Relaxed structures: Fm-3m Al(111) on P63/mcm Mn5Ge3(0001)

7 cells of Al(111) on 1 of Mn5Ge3(0001), with [12-3] along [11-20]; the film is strained by −3.7% and −3.7% in the plane and +3.0% along its normal. The learned potential PET-MAD placed the film on the substrate, for up to three pairs of terminations. DFT then relaxed up to 6 Å on each side of the interface, with the rest of the substrate held and the rest of the film rigid, and the same atoms of each slab alone.

The interface (Al42Ge15Mn25), relaxed in r2SCAN+rVV10:
82
Lattice="7.1657 0 0 -3.5829 6.2057 0 0 0 38.4" pbc="T T F"
Ge 2.829 0 6.674
Mn 5.436 0 6.674
Mn 0.865 1.498 6.674
Ge -1.415 2.45 6.674
Ge 2.168 3.755 6.674
Mn -2.718 4.708 6.674
Mn 3.583 2.069 7.919
Mn 0 4.137 7.919
Mn 1.729 0 9.164
Ge 4.336 0 9.164
Mn -0.865 1.498 9.164
Ge 1.415 2.45 9.164
Ge -2.168 3.755 9.164
Mn 2.718 4.708 9.164
Mn 3.583 2.069 10.409
Mn 0 4.137 10.409
Ge 2.829 0 11.655
Mn 5.436 0 11.655
Mn 0.865 1.498 11.655
Ge -1.415 2.45 11.655
Ge 2.168 3.755 11.655
Mn -2.718 4.708 11.655
Mn 3.576 2.066 12.901
Mn 0.005 4.145 12.902
Mn 1.734 0.014 14.121
Ge -2.174 3.766 14.106
Mn 2.705 4.71 14.12
Ge 4.333 0.009 14.166
Mn -0.878 1.521 14.172
Ge 1.41 2.461 14.157
Mn 3.591 2.097 15.408
Mn -0.031 4.136 15.411
Mn -2.734 4.765 16.489
Ge 2.856 0.018 16.604
Mn 0.846 1.523 16.649
Ge 2.15 3.757 16.604
Mn 5.453 0.03 16.699
Ge 5.699 2.534 16.668
Mn 3.495 2.06 17.959
Mn 0.044 4.185 17.966
Al 3.156 4.726 18.876
Al 1.731 0.254 18.994
Al -0.874 1.523 18.973
Al 0.844 5.842 19.759
Al 1.281 2.903 19.854
Al -1.394 4.088 20.084
Al 3.857 2.225 20.357
Al 2.839 4.976 21.653
Al -0.288 1.502 21.791
Al -1.831 5.958 22.211
Al 0.277 4.166 22.319
Al 4.395 0.567 22.392
Al 2.248 2.385 22.434
Al 4.875 3.292 22.5
Al 5.895 0.328 24.706
Al 1.288 1.214 24.706
Al 3.848 2.101 24.706
Al -0.759 2.987 24.706
Al 1.8 3.874 24.706
Al 4.359 4.761 24.706
Al -0.247 5.647 24.706
Al 0.265 0.032 27.07
Al 2.824 0.919 27.07
Al 5.383 1.806 27.07
Al 0.777 2.692 27.07
Al 3.336 3.579 27.07
Al -1.271 4.465 27.07
Al 1.288 5.352 27.07
Al 4.36 0.618 29.431
Al -0.246 1.505 29.431
Al 2.313 2.391 29.431
Al 4.872 3.278 29.431
Al 0.266 4.164 29.431
Al 2.825 5.051 29.431
Al -1.782 5.937 29.431
Al 5.896 0.327 31.794
Al 1.29 1.213 31.794
Al 3.849 2.1 31.794
Al -0.758 2.986 31.794
Al 1.801 3.873 31.794
Al 4.361 4.759 31.794
Al -0.246 5.646 31.794

The strained slab of Fm-3m Al(111) alone (Al42), relaxed in r2SCAN+rVV10:
42
Lattice="7.1657 0 0 -3.5829 6.2057 0 0 0 25.6" pbc="T T F"
Al 0.391 0.003 6.889
Al 2.951 0.889 6.889
Al 5.509 1.775 6.887
Al 0.904 2.661 6.89
Al 3.462 3.549 6.888
Al -1.143 4.436 6.889
Al 1.416 5.32 6.892
Al 4.489 0.591 9.261
Al -0.117 1.476 9.259
Al 2.443 2.364 9.262
Al 5.002 3.25 9.259
Al 0.395 4.136 9.262
Al 2.954 5.024 9.261
Al -1.651 5.91 9.26
Al 6.023 0.297 11.625
Al 1.417 1.183 11.625
Al 3.976 2.07 11.625
Al -0.631 2.956 11.625
Al 1.929 3.843 11.625
Al -2.678 4.729 11.625
Al -0.119 5.616 11.625
Al 0.393 0.001 13.99
Al 2.952 0.888 13.99
Al 5.511 1.774 13.99
Al 0.905 2.661 13.99
Al 3.464 3.547 13.99
Al -1.142 4.434 13.99
Al 1.417 5.32 13.99
Al 4.489 0.587 16.351
Al -0.118 1.473 16.351
Al 2.441 2.36 16.351
Al 5.001 3.246 16.351
Al 0.394 4.133 16.351
Al 2.953 5.019 16.351
Al -1.653 5.906 16.351
Al 6.025 0.295 18.713
Al 1.418 1.182 18.713
Al 3.977 2.068 18.713
Al -0.629 2.955 18.713
Al 1.93 3.841 18.713
Al -2.677 4.728 18.713
Al -0.117 5.614 18.713

The interface (Al42Ge15Mn25), relaxed in r2SCAN+rVV10:
82
Lattice="7.1657 0 0 -3.5829 6.2057 0 0 0 40.32" pbc="T T F"
Mn 3.583 2.069 7.216
Ge 2.829 0 8.461
Mn 5.436 0 8.461
Mn 0.865 1.498 8.461
Ge -1.415 2.45 8.461
Ge 2.168 3.755 8.461
Mn -2.718 4.708 8.461
Mn 3.583 2.069 9.706
Mn 0 4.137 9.706
Mn 1.729 0 10.951
Ge 4.336 0 10.951
Mn -0.865 1.498 10.951
Ge 1.415 2.45 10.951
Ge -2.168 3.755 10.951
Mn 2.718 4.708 10.951
Mn 3.583 2.069 12.196
Mn 0 4.137 12.196
Ge 2.829 0 13.441
Mn 5.436 0 13.441
Mn 0.865 1.498 13.441
Ge -1.415 2.45 13.441
Ge 2.168 3.755 13.441
Mn -2.718 4.708 13.441
Mn 3.583 2.069 14.685
Mn 0 4.138 14.688
Mn 1.725 0.004 15.906
Mn 6.299 1.494 15.91
Ge 1.412 2.455 15.932
Ge -2.163 3.755 15.934
Mn 2.721 4.706 15.906
Ge 0.75 6.201 15.933
Mn 3.582 2.069 17.153
Mn 0 4.137 17.273
Mn 5.446 0.003 18.388
Mn 0.861 1.49 18.39
Ge -1.417 2.498 18.43
Ge 2.129 3.73 18.434
Mn 4.442 4.715 18.394
Ge -0.711 6.189 18.43
Mn 3.59 2.073 19.608
Al 1.563 0.287 20.762
Al 6.134 1.217 20.762
Al 3.045 4.711 20.766
Al 1.062 2.918 20.95
Al -1.598 3.832 20.948
Al 0.525 5.674 20.946
Al 3.574 2.069 21.895
Al -0.003 0.005 23.175
Al -0.56 2.665 23.396
Al 1.552 4.4 23.408
Al -1.005 5.364 23.392
Al 4.676 0.81 23.791
Al 1.93 1.758 23.792
Al 4.126 3.656 23.785
Al 3.053 0.586 26.014
Al 0.493 1.473 26.014
Al 5.1 2.359 26.014
Al 2.541 3.246 26.014
Al -0.018 4.132 26.014
Al -2.578 5.019 26.014
Al 2.029 5.905 26.014
Al 1.517 0.291 28.379
Al 6.124 1.177 28.379
Al 3.564 2.064 28.379
Al 1.005 2.95 28.379
Al -1.554 3.837 28.379
Al 3.053 4.723 28.379
Al 0.493 5.61 28.379
Al 4.584 0.885 30.74
Al 2.025 1.772 30.74
Al -0.534 2.658 30.74
Al 4.072 3.545 30.74
Al 1.513 4.431 30.74
Al -1.046 5.318 30.74
Al 3.56 6.204 30.74
Al 3.052 0.588 33.102
Al 0.493 1.474 33.102
Al 5.099 2.361 33.102
Al 2.54 3.248 33.102
Al -0.019 4.134 33.102
Al -2.578 5.021 33.102
Al 2.029 5.907 33.102

The interface (Al42Ge15Mn25), relaxed in r2SCAN+rVV10:
82
Lattice="7.1657 0 0 -3.5829 6.2057 0 0 0 38.4" pbc="T T F"
Mn 3.583 2.069 6.583
Mn 0 4.137 6.583
Ge 2.829 0 7.828
Mn 5.436 0 7.828
Mn 0.865 1.498 7.828
Ge -1.415 2.45 7.828
Ge 2.168 3.755 7.828
Mn -2.718 4.708 7.828
Mn 3.583 2.069 9.073
Mn 0 4.137 9.073
Mn 1.729 0 10.318
Ge 4.336 0 10.318
Mn -0.865 1.498 10.318
Ge 1.415 2.45 10.318
Ge -2.168 3.755 10.318
Mn 2.718 4.708 10.318
Mn 3.583 2.069 11.564
Mn 0 4.137 11.564
Ge 2.829 0 12.809
Mn 5.436 0 12.809
Mn 0.865 1.498 12.809
Ge -1.415 2.45 12.809
Ge 2.168 3.755 12.809
Mn -2.718 4.708 12.809
Mn 3.583 2.068 14.083
Mn 0 4.137 14.07
Ge 4.323 0.003 15.287
Mn 6.305 1.489 15.266
Ge 1.423 2.455 15.286
Ge 4.997 3.743 15.286
Mn 2.717 4.712 15.264
Mn -1.866 6.202 15.263
Mn 3.581 2.068 16.638
Mn -0.004 4.132 16.619
Mn 0.843 1.49 17.698
Mn -2.715 4.731 17.701
Mn 1.87 6.19 17.699
Ge 2.884 0.002 17.785
Ge 5.72 2.494 17.79
Ge 2.139 3.707 17.79
Al 3.585 2.07 19.563
Al 1.525 0.282 20.06
Al 6.16 1.178 20.061
Al 1.021 2.942 20.144
Al -1.546 3.854 20.143
Al 3.069 4.749 20.059
Al 0.526 5.623 20.14
Al 4.586 0.895 22.424
Al 2.055 1.771 22.428
Al 4.077 3.523 22.411
Al 3.574 6.198 22.431
Al -0.52 2.648 22.467
Al 1.533 4.432 22.472
Al -1.04 5.319 22.471
Al 3.049 0.584 24.823
Al 0.49 1.47 24.823
Al 5.096 2.357 24.823
Al 2.537 3.243 24.823
Al -0.022 4.13 24.823
Al -2.581 5.016 24.823
Al 2.025 5.903 24.823
Al 1.513 0.288 27.187
Al 6.12 1.175 27.187
Al 3.561 2.061 27.187
Al 1.002 2.948 27.187
Al -1.558 3.834 27.187
Al 3.049 4.721 27.187
Al 0.49 5.607 27.187
Al 4.58 0.883 29.548
Al 2.021 1.769 29.548
Al -0.538 2.656 29.548
Al 4.068 3.542 29.548
Al 1.509 4.429 29.548
Al -1.05 5.316 29.548
Al 3.557 6.202 29.548
Al 3.048 0.586 31.91
Al 0.489 1.472 31.91
Al 5.096 2.359 31.91
Al 2.537 3.245 31.91
Al -0.023 4.132 31.91
Al -2.582 5.018 31.91
Al 2.025 5.905 31.91
